Relaxed structures: HgGa4Sb4Te

In HgGa4Sb4Te, a fraction x of the Ga atoms was replaced by Al. Every composition used one cell of 20 atoms with 8 of these sites, and the atoms and the lattice relaxed.

HgGa4Sb4Te (Cm), relaxed in r2SCAN (VASP):
{"group": "Cm", "cell": {"a": 7.571, "b": 4.395, "c": 18.217, "beta": 97.82}, "sites": [["Ga", "2a", 0.0936, 0.5, 0.7825], ["Ga", "2a", 0.1951, 0, 0.5885], ["Ga", "2a", 0.2993, 0.5, 0.3933], ["Ga", "2a", 0.4008, 0, 0.1981], ["Hg", "2a", 0.4991, 0.5, 0.0004], ["Sb", "2a", 0.0515, 0, 0.1512], ["Sb", "2a", 0.2446, 0, 0.7356], ["Sb", "2a", 0.3458, 0.5, 0.5405], ["Sb", "2a", 0.4498, 0, 0.3455], ["Te", "2a", 0.1416, 0.5, 0.9281]]}

HgGa4Sb4Te (Cm), relaxed in PBEsol (VASP):
{"group": "Cm", "cell": {"a": 7.526, "b": 4.394, "c": 18.149, "beta": 97.72}, "sites": [["Ga", "2a", 0.0954, 0.5, 0.7831], ["Ga", "2a", 0.1968, 0, 0.5885], ["Ga", "2a", 0.2984, 0.5, 0.3932], ["Ga", "2a", 0.4003, 0, 0.1978], ["Hg", "2a", 0.4991, 0.5, 0.9995], ["Sb", "2a", 0.05, 0, 0.1505], ["Sb", "2a", 0.2454, 0, 0.7359], ["Sb", "2a", 0.3464, 0.5, 0.5405], ["Sb", "2a", 0.4481, 0, 0.3452], ["Te", "2a", 0.1413, 0.5, 0.9292]]}

HgGa4Sb4Te (Cm), relaxed in HSE06 (VASP):
{"group": "Cm", "cell": {"a": 7.583, "b": 4.378, "c": 18.273, "beta": 97.97}, "sites": [["Ga", "2a", 0.1002, 0.5, 0.802], ["Ga", "2a", 0.2023, 0, 0.6067], ["Ga", "2a", 0.304, 0.5, 0.4114], ["Ga", "2a", 0.4057, 0, 0.217], ["Hg", "2a", 0.0002, 0, 0.0004], ["Sb", "2a", 0.0516, 0.5, 0.6546], ["Sb", "2a", 0.1534, 0, 0.4594], ["Sb", "2a", 0.2548, 0.5, 0.2641], ["Sb", "2a", 0.4494, 0.5, 0.8495], ["Te", "2a", 0.3572, 0, 0.0713]]}

HgAlGa3Sb4Te (Pm), relaxed in PBEsol (VASP):
{"group": "Pm", "cell": {"a": 7.545, "b": 4.402, "c": 18.154, "beta": 97.78}, "sites": [["Al", "1a", 0.5971, 0, 0.7851], ["Al", "1b", 0.9005, 0.5, 0.1972], ["Ga", "1a", 0.1963, 0, 0.5881], ["Ga", "1a", 0.4003, 0, 0.1981], ["Ga", "1a", 0.7981, 0, 0.3934], ["Ga", "1b", 0.0949, 0.5, 0.7817], ["Ga", "1b", 0.2983, 0.5, 0.3933], ["Ga", "1b", 0.6965, 0.5, 0.5883], ["Hg", "1a", 0.0021, 0, 0.9989], ["Hg", "1b", 0.4955, 0.5, 0.9997], ["Sb", "1a", 0.0519, 0, 0.15], ["Sb", "1a", 0.2459, 0, 0.7357], ["Sb", "1a", 0.448, 0, 0.3455], ["Sb", "1a", 0.846, 0, 0.5406], ["Sb", "1b", 0.3463, 0.5, 0.5405], ["Sb", "1b", 0.5484, 0.5, 0.1507], ["Sb", "1b", 0.7456, 0.5, 0.7359], ["Sb", "1b", 0.9481, 0.5, 0.3458], ["Te", "1a", 0.6422, 0, 0.9306], ["Te", "1b", 0.1406, 0.5, 0.9282]]}

HgAlGa3Sb4Te (Pm), relaxed in HSE06 (VASP):
{"group": "Pm", "cell": {"a": 7.594, "b": 4.385, "c": 18.267, "beta": 97.97}, "sites": [["Al", "1a", 0.5956, 0, 0.7847], ["Al", "1b", 0.9001, 0.5, 0.1976], ["Ga", "1a", 0.1961, 0, 0.5884], ["Ga", "1a", 0.3996, 0, 0.198], ["Ga", "1a", 0.7976, 0, 0.3935], ["Ga", "1b", 0.0933, 0.5, 0.7817], ["Ga", "1b", 0.2977, 0.5, 0.3934], ["Ga", "1b", 0.6961, 0.5, 0.5885], ["Hg", "1a", 0.0023, 0, 0.9994], ["Hg", "1b", 0.4967, 0.5, 0.9998], ["Sb", "1a", 0.0515, 0, 0.1503], ["Sb", "1a", 0.2458, 0, 0.7359], ["Sb", "1a", 0.4483, 0, 0.3454], ["Sb", "1a", 0.8467, 0, 0.5407], ["Sb", "1b", 0.3469, 0.5, 0.5406], ["Sb", "1b", 0.5499, 0.5, 0.1507], ["Sb", "1b", 0.7446, 0.5, 0.736], ["Sb", "1b", 0.9484, 0.5, 0.3456], ["Te", "1a", 0.6432, 0, 0.9294], ["Te", "1b", 0.142, 0.5, 0.9278]]}

HgAl2Ga2Sb4Te (Pm), relaxed in PBEsol (VASP):
{"group": "Pm", "cell": {"a": 7.572, "b": 4.397, "c": 18.148, "beta": 97.83}, "sites": [["Al", "1b", 0.0964, 0.5, 0.7852], ["Al", "1b", 0.2978, 0.5, 0.3928], ["Al", "1b", 0.6965, 0.5, 0.5888], ["Al", "1b", 0.8991, 0.5, 0.1968], ["Ga", "1a", 0.1959, 0, 0.5886], ["Ga", "1a", 0.3992, 0, 0.1968], ["Ga", "1a", 0.5937, 0, 0.7826], ["Ga", "1a", 0.7979, 0, 0.3929], ["Hg", "1a", 0.9969, 0, 0.9989], ["Hg", "1b", 0.5024, 0.5, 0.9992], ["Sb", "1a", 0.051, 0, 0.1501], ["Sb", "1a", 0.2453, 0, 0.7362], ["Sb", "1a", 0.4495, 0, 0.3446], ["Sb", "1a", 0.8473, 0, 0.5404], ["Sb", "1b", 0.3458, 0.5, 0.5411], ["Sb", "1b", 0.5487, 0.5, 0.1501], ["Sb", "1b", 0.7463, 0.5, 0.7372], ["Sb", "1b", 0.9472, 0.5, 0.3453], ["Te", "1a", 0.6415, 0, 0.9289], ["Te", "1b", 0.1441, 0.5, 0.9306]]}

HgAl2Ga2Sb4Te (Pm), relaxed in HSE06 (VASP):
{"group": "Pm", "cell": {"a": 7.604, "b": 4.39, "c": 18.279, "beta": 97.97}, "sites": [["Al", "1b", 0.0955, 0.5, 0.7848], ["Al", "1b", 0.2977, 0.5, 0.3932], ["Al", "1b", 0.6965, 0.5, 0.5887], ["Al", "1b", 0.8994, 0.5, 0.1974], ["Ga", "1a", 0.1959, 0, 0.5887], ["Ga", "1a", 0.3996, 0, 0.1974], ["Ga", "1a", 0.5932, 0, 0.7823], ["Ga", "1a", 0.7976, 0, 0.3931], ["Hg", "1a", 0.9974, 0, 0.9995], ["Hg", "1b", 0.5018, 0.5, 0.9996], ["Sb", "1a", 0.0511, 0, 0.1504], ["Sb", "1a", 0.2446, 0, 0.7361], ["Sb", "1a", 0.4489, 0, 0.345], ["Sb", "1a", 0.8472, 0, 0.5405], ["Sb", "1b", 0.3465, 0.5, 0.5409], ["Sb", "1b", 0.5498, 0.5, 0.1502], ["Sb", "1b", 0.746, 0.5, 0.7365], ["Sb", "1b", 0.9479, 0.5, 0.3453], ["Te", "1a", 0.642, 0, 0.9283], ["Te", "1b", 0.1436, 0.5, 0.9293]]}

HgAl3GaSb4Te (Pm), relaxed in PBEsol (VASP):
{"group": "Pm", "cell": {"a": 7.589, "b": 4.404, "c": 18.17, "beta": 97.86}, "sites": [["Al", "1a", 0.3995, 0, 0.1967], ["Al", "1a", 0.5952, 0, 0.7841], ["Al", "1b", 0.0956, 0.5, 0.7841], ["Al", "1b", 0.2978, 0.5, 0.3931], ["Al", "1b", 0.6963, 0.5, 0.5885], ["Al", "1b", 0.8982, 0.5, 0.1965], ["Ga", "1a", 0.1958, 0, 0.5887], ["Ga", "1a", 0.7987, 0, 0.3931], ["Hg", "1a", 0.9995, 0, 0.9992], ["Hg", "1b", 0.4991, 0.5, 0.9987], ["Sb", "1a", 0.0498, 0, 0.1502], ["Sb", "1a", 0.2457, 0, 0.7363], ["Sb", "1a", 0.4501, 0, 0.3454], ["Sb", "1a", 0.8476, 0, 0.5404], ["Sb", "1b", 0.3453, 0.5, 0.5413], ["Sb", "1b", 0.5493, 0.5, 0.1495], ["Sb", "1b", 0.7464, 0.5, 0.7369], ["Sb", "1b", 0.9473, 0.5, 0.345], ["Te", "1a", 0.6427, 0, 0.9298], ["Te", "1b", 0.1426, 0.5, 0.9298]]}

HgAl3GaSb4Te (Pm), relaxed in HSE06 (VASP):
{"group": "Pm", "cell": {"a": 7.614, "b": 4.396, "c": 18.277, "beta": 97.98}, "sites": [["Al", "1a", 0.3996, 0, 0.1973], ["Al", "1a", 0.5945, 0, 0.7838], ["Al", "1b", 0.0947, 0.5, 0.7838], ["Al", "1b", 0.2977, 0.5, 0.3933], ["Al", "1b", 0.6966, 0.5, 0.5887], ["Al", "1b", 0.8988, 0.5, 0.1971], ["Ga", "1a", 0.1959, 0, 0.5887], ["Ga", "1a", 0.798, 0, 0.3932], ["Hg", "1a", 0.9996, 0, 0.9996], ["Hg", "1b", 0.4995, 0.5, 0.9993], ["Sb", "1a", 0.0504, 0, 0.1504], ["Sb", "1a", 0.2453, 0, 0.7362], ["Sb", "1a", 0.4491, 0, 0.3453], ["Sb", "1a", 0.8474, 0, 0.5405], ["Sb", "1b", 0.3464, 0.5, 0.541], ["Sb", "1b", 0.5501, 0.5, 0.1501], ["Sb", "1b", 0.7457, 0.5, 0.7365], ["Sb", "1b", 0.9478, 0.5, 0.3451], ["Te", "1a", 0.6427, 0, 0.9286], ["Te", "1b", 0.1427, 0.5, 0.9287]]}

HgAl4Sb4Te (Cm), relaxed in r2SCAN (VASP):
{"group": "Cm", "cell": {"a": 7.628, "b": 4.419, "c": 18.305, "beta": 97.89}, "sites": [["Al", "2a", 0.0953, 0.5, 0.784], ["Al", "2a", 0.1963, 0, 0.5888], ["Al", "2a", 0.298, 0.5, 0.3929], ["Al", "2a", 0.399, 0, 0.1968], ["Hg", "2a", 0.4993, 0.5, 0], ["Sb", "2a", 0.0499, 0, 0.1504], ["Sb", "2a", 0.246, 0, 0.7366], ["Sb", "2a", 0.3467, 0.5, 0.5407], ["Sb", "2a", 0.4485, 0, 0.3448], ["Te", "2a", 0.1422, 0.5, 0.9286]]}

HgAl4Sb4Te (Cm), relaxed in PBEsol (VASP):
{"group": "Cm", "cell": {"a": 7.604, "b": 4.412, "c": 18.199, "beta": 97.88}, "sites": [["Al", "2a", 0.1013, 0.5, 0.8039], ["Al", "2a", 0.202, 0, 0.6074], ["Al", "2a", 0.3037, 0.5, 0.411], ["Al", "2a", 0.4044, 0, 0.2153], ["Hg", "2a", 0.0008, 0, 0.0012], ["Sb", "2a", 0.0516, 0.5, 0.6554], ["Sb", "2a", 0.1534, 0, 0.4591], ["Sb", "2a", 0.2538, 0.5, 0.2627], ["Sb", "2a", 0.4505, 0.5, 0.8505], ["Te", "2a", 0.3572, 0, 0.0699]]}

HgAl4Sb4Te (Cm), relaxed in HSE06 (VASP):
{"group": "Cm", "cell": {"a": 7.622, "b": 4.401, "c": 18.291, "beta": 97.99}, "sites": [["Al", "2a", 0.1009, 0.5, 0.8031], ["Al", "2a", 0.2023, 0, 0.607], ["Al", "2a", 0.3037, 0.5, 0.4112], ["Al", "2a", 0.4054, 0, 0.2159], ["Hg", "2a", 0.0004, 0, 0.0006], ["Sb", "2a", 0.0516, 0.5, 0.6551], ["Sb", "2a", 0.153, 0, 0.4593], ["Sb", "2a", 0.2545, 0.5, 0.2633], ["Sb", "2a", 0.4498, 0.5, 0.8499], ["Te", "2a", 0.3572, 0, 0.0712]]}
